Relaxed structures from a DFT study of P substituting for Si at the (110) twin boundary in MnP-type NiSi

They can include metastable forms and reference structures, such as a clean host or a free molecule. Learned potentials proposed many of the starting structures, and made any amorphous part.

A bicrystal and its third vector (Ni72PSi71), relaxed in r2SCAN:
144
Lattice="5.5689 6.1081 0.0016 -5.5689 6.1081 0.0018 -0.0004 0.007 25.0496" pbc="T T T"
Ni -0.309 5.516 0.006
Ni -0.31 11.624 0.008
Si -0.964 3.299 0.41
Si -0.964 9.406 0.413
Si -1.762 6.995 0.976
Si 3.807 6.995 0.974
Ni 0.385 1.606 1.333
Ni -2.458 4.819 1.3
Ni 3.109 4.819 1.3
Ni 0.386 7.714 1.334
Si -4.616 5.46 1.926
Si 0.951 5.461 1.934
Si 1.888 3.07 2.235
Si 1.89 9.178 2.236
Ni -0.347 3.754 2.73
Ni -0.344 9.86 2.73
Ni -3.113 6.89 2.866
Ni 2.455 6.891 2.867
Si -0.905 1.527 3.268
Si -0.906 7.632 3.271
Si -1.851 5.159 3.633
Si 3.722 5.159 3.625
Ni -2.441 2.937 4.192
Ni -5.222 5.916 4.157
Ni 0.341 5.914 4.17
Ni -2.441 9.044 4.192
Si 0.943 3.657 4.645
Si 0.943 9.772 4.648
Si -3.708 7.337 5.092
Si 1.854 7.34 5.089
Ni -0.34 1.963 5.525
Ni -0.345 8.072 5.523
Ni -3.118 5.083 5.578
Ni 2.449 5.081 5.562
Si -0.914 5.81 6.097
Si 4.644 5.8 6.065
Si -1.866 3.358 6.452
Si -1.861 9.468 6.455
Ni 0.331 10.186 6.949
Ni 0.336 4.081 6.954
Ni -2.44 7.197 7.015
Ni 3.121 7.193 7.001
Si 0.927 1.821 7.436
Si 0.912 7.922 7.434
Si -3.735 5.496 7.875
Si 1.858 5.488 7.853
Ni 5.221 6.223 8.331
Ni 2.44 3.247 8.363
Ni -0.316 6.202 8.398
Ni 2.424 9.344 8.362
Si -0.968 3.984 8.869
Si -0.933 10.108 8.904
Si 3.71 7.648 9.247
Si -1.89 7.634 9.269
Ni 0.334 2.284 9.653
Ni 0.322 8.367 9.667
Ni -2.453 5.409 9.788
Ni 3.116 5.415 9.792
Si -4.679 6.097 10.286
P 0.953 6.098 10.308
Si 1.842 3.692 10.59
Si 1.819 9.818 10.592
Ni -0.323 4.39 11.163
Ni -3.186 7.563 11.201
Ni 2.409 7.555 11.162
Ni -0.332 10.462 11.232
Si -1.012 2.203 11.539
Si -1.042 8.29 11.561
Si -1.837 5.873 12.108
Si 3.757 5.891 12.137
Ni 0.311 0.613 12.535
Ni -2.481 3.66 12.503
Ni 3.085 3.67 12.515
Ni 0.303 6.698 12.507
Si 0.965 2.821 12.949
Si 0.957 8.924 12.938
Si -3.811 5.232 13.496
Si 1.758 5.236 13.517
Ni -3.1 7.407 13.826
Ni 2.454 7.408 13.822
Ni -0.384 4.51 13.853
Ni -0.388 10.623 13.863
Si -0.937 6.764 14.446
Si 4.612 6.774 14.458
Si -1.889 3.046 14.751
Si -1.887 9.156 14.764
Ni 0.35 2.366 15.258
Ni 0.347 8.479 15.26
Ni -2.453 5.335 15.379
Ni 3.114 5.334 15.392
Si 0.905 4.59 15.797
Si 0.909 10.704 15.795
Si -3.714 7.067 16.157
Si 1.851 7.069 16.158
Ni 2.443 3.181 16.719
Ni -0.345 6.312 16.682
Ni 5.225 6.312 16.685
Ni 2.442 9.292 16.715
Si -0.944 2.46 17.169
Si -0.942 8.567 17.176
Si -1.857 4.891 17.607
Si 3.713 4.89 17.614
Ni 0.341 4.158 18.052
Ni -2.447 7.147 18.102
Ni 3.121 7.147 18.102
Ni 0.342 10.266 18.051
Si -4.644 6.428 18.594
Si 0.923 6.428 18.591
Si 1.86 2.759 18.982
Si 1.86 8.867 18.98
Ni -0.337 2.04 19.47
Ni -3.127 5.03 19.52
Ni 2.442 5.03 19.524
Ni -0.337 8.149 19.476
Si -0.93 4.296 19.96
Si -0.929 10.404 19.965
Si -1.843 6.728 20.403
Si 3.727 6.728 20.402
Ni -2.441 2.874 20.888
Ni -5.227 6.003 20.854
Ni 0.342 6.002 20.855
Ni -2.441 8.983 20.893
Si 0.932 2.118 21.417
Si 0.933 8.226 21.417
Si -3.691 4.593 21.778
Si 1.877 4.594 21.781
Ni -0.329 3.85 22.186
Ni -0.329 9.958 22.19
Ni -3.132 6.819 22.32
Ni 2.437 6.82 22.318
Si -0.897 6.138 22.814
Si 4.672 6.138 22.812
Si -1.833 2.418 23.118
Si -1.834 8.526 23.122
Ni 0.325 1.778 23.746
Ni -2.399 4.674 23.714
Ni 3.17 4.673 23.716
Ni 0.325 7.886 23.748
Si 1.023 3.955 24.077
Si 1.023 10.063 24.077
Si -3.749 6.367 24.639
Si 1.821 6.367 24.637
Ni -3.095 8.584 25.044
Ni 2.474 8.584 25.042

A bicrystal and its third vector (Ni36PSi35), relaxed in r2SCAN:
72
Lattice="5.5689 0 -0.0002 0 6.1081 0.0071 -0.0009 0.0294 25.0446" pbc="T T T"
Ni 5.262 5.516 0.01
Si 4.606 3.297 0.41
Si 3.809 0.889 0.977
Ni 0.388 1.607 1.336
Ni 3.114 4.822 1.3
Si 0.958 5.463 1.933
Si 1.893 3.071 2.233
Ni 5.227 3.756 2.729
Ni 2.459 0.785 2.873
Si 4.666 1.528 3.27
Si 3.726 5.163 3.628
Ni 3.131 2.941 4.192
Ni 0.346 5.917 4.169
Si 0.947 3.663 4.644
Si 1.858 1.237 5.093
Ni 5.227 1.969 5.521
Ni 2.454 5.088 5.563
Si 4.654 5.814 6.095
Si 3.705 3.364 6.45
Ni 3.125 1.09 7.015
Ni 0.331 4.085 6.955
Si 0.914 1.818 7.432
Si 1.849 5.493 7.851
Ni 5.246 0.102 8.394
Ni 2.423 3.247 8.358
Si 4.599 3.99 8.878
Si 3.697 1.547 9.257
Ni 0.324 2.282 9.653
Ni 3.099 5.424 9.788
P 0.944 6.108 10.306
Si 1.823 3.71 10.585
Ni 2.389 1.464 11.166
Ni 5.234 4.41 11.174
Si 4.532 2.228 11.545
Si 3.743 5.916 12.134
Ni 0.305 0.63 12.509
Ni 3.079 3.702 12.499
Si 0.955 2.852 12.941
Si 1.757 5.268 13.513
Ni 2.46 1.333 13.819
Ni 5.182 4.547 13.855
Si 4.624 0.697 14.445
Si 3.681 3.08 14.749
Ni 0.35 2.405 15.257
Ni 3.118 5.367 15.383
Si 0.908 4.628 15.795
Si 1.853 0.992 16.152
Ni 5.225 0.239 16.677
Ni 2.444 3.216 16.714
Si 4.626 2.496 17.168
Si 3.713 4.925 17.607
Ni 0.342 4.194 18.049
Ni 3.123 1.075 18.096
Si 0.925 0.358 18.587
Si 1.862 2.794 18.979
Ni 5.234 2.077 19.471
Ni 2.443 5.066 19.519
Si 4.64 4.334 19.959
Si 3.728 0.656 20.398
Ni 3.13 2.913 20.888
Ni 0.344 6.041 20.85
Si 0.935 2.157 21.413
Si 1.878 4.632 21.776
Ni 5.242 3.889 22.183
Ni 2.439 0.751 22.316
Si 4.675 0.069 22.809
Si 3.74 2.456 23.117
Ni 0.328 1.819 23.742
Ni 3.172 4.713 23.71
Si 1.024 3.998 24.074
Si 1.824 0.298 24.636
Ni 2.475 2.519 25.037
